Relaxed surfaces of TaP (P-6m2)

Miller indices refer to the conventional cell with roughly a = 3.3 Å, c = 3.3 Å. A slab's termination, or an adsorbate's site, needn't be the most stable one. Unless it was free, the lattice is the bulk crystal's, which may come from another functional.

A (10-11) slab (7 P and 7 Ta atoms), relaxed in r2SCAN with the first 6 atoms held:
14
Lattice="3.3153 0 0 1.6576 4.3864 0 0 0 28.2856" pbc="T T F"
P 3.315 1.255 11.791
Ta 1.658 3.135 12.153
P 3.315 3.762 13.962
Ta 3.315 1.256 14.324
P 1.658 1.883 16.133
Ta 3.315 3.763 16.494
P 1.658 0.62 7.389
Ta 3.315 2.419 7.909
P 1.658 3.11 9.625
Ta 1.658 0.631 9.956
P 3.315 0.02 18.268
Ta 1.658 1.904 18.704
P 3.315 2.527 20.642
Ta 3.315 0.019 20.653

A (20-21) slab (12 P and 12 Ta atoms), relaxed in r2SCAN with the first 8 atoms held:
24
Lattice="3.3153 0 0 1.6576 7.2273 0 0 0 29.6111" pbc="T T F"
Ta 1.658 4.946 12.72
P 3.315 3.044 12.939
Ta 3.315 0.762 14.037
P 3.315 6.088 14.257
Ta 3.315 3.806 15.354
P 1.658 1.904 15.574
Ta 3.315 6.849 16.672
P 1.658 4.947 16.891
P 3.315 5.196 7.618
Ta 1.658 7.019 7.682
P 1.658 1.154 8.932
Ta 3.315 3.02 8.865
Ta 3.315 6.077 10.045
P 1.658 4.14 10.328
Ta 1.658 1.893 11.408
P 1.658 7.222 11.615
Ta 1.658 2.653 17.981
P 3.315 0.764 18.219
Ta 1.658 5.732 19.318
P 3.315 3.816 19.453
Ta 3.315 1.549 20.609
P 3.315 6.852 20.978
Ta 3.315 4.509 21.737
P 1.658 2.782 22.131

A (10-10) slab (5 P and 5 Ta atoms), relaxed in r2SCAN with the first 4 atoms held:
10
Lattice="3.3153 0 0 0 3.3163 0 0 0 27.3414" pbc="T T F"
P 0 1.658 11.278
Ta 0 0 13.192
P 1.658 1.658 14.149
Ta 1.658 0 16.063
Ta 0 0 7.553
P 1.658 1.658 8.386
Ta 1.658 0 10.299
P 0 1.658 17.032
Ta 0 0 18.947
P 1.658 1.658 19.918

A (11-22) slab (13 P and 13 Ta atoms), relaxed in r2SCAN:
26
Lattice="4.6892 0 0 0 5.7422 0 0 0 28.9676" pbc="T T F"
P 2.403 0.979 7.331
Ta 4.656 0.056 7.654
P 1.156 3.751 8.496
Ta 3.514 2.848 8.699
Ta 2.357 5.719 9.748
P 0.007 0.966 9.84
Ta 1.185 2.898 10.94
P 3.523 3.836 10.982
P 2.347 0.959 12.126
Ta 0 5.741 12.159
Ta 3.522 2.87 13.309
P 1.177 3.826 13.31
Ta 2.347 0.006 14.484
P 0.002 0.963 14.484
Ta 1.171 2.87 15.659
P 3.517 3.826 15.658
P 2.347 0.959 16.841
Ta 0.004 5.741 16.808
Ta 3.508 2.898 18.028
P 1.171 3.836 17.985
P 4.686 0.966 19.128
Ta 2.336 5.719 19.22
Ta 1.179 2.848 20.268
P 3.538 3.751 20.471
Ta 0.038 0.056 21.314
P 2.291 0.979 21.637

A (11-20) slab (9 P and 9 Ta atoms), relaxed in r2SCAN:
18
Lattice="3.3163 0 0 0 5.7422 0 0 0 28.161" pbc="T T F"
P 1.658 3.807 7.329
Ta 0 5.566 7.762
P 1.658 1.029 9.12
Ta 0 2.929 9.075
Ta 0 0.012 10.759
P 1.658 3.836 10.774
P 1.658 0.971 12.422
Ta 0 2.883 12.417
Ta 0 0.014 14.081
P 1.658 3.846 14.081
P 1.658 0.971 15.739
Ta 0 2.883 15.744
Ta 0 0.012 17.402
P 1.658 3.836 17.387
P 1.658 1.029 19.041
Ta 0 2.929 19.086
Ta 0 5.566 20.399
P 1.658 3.807 20.832
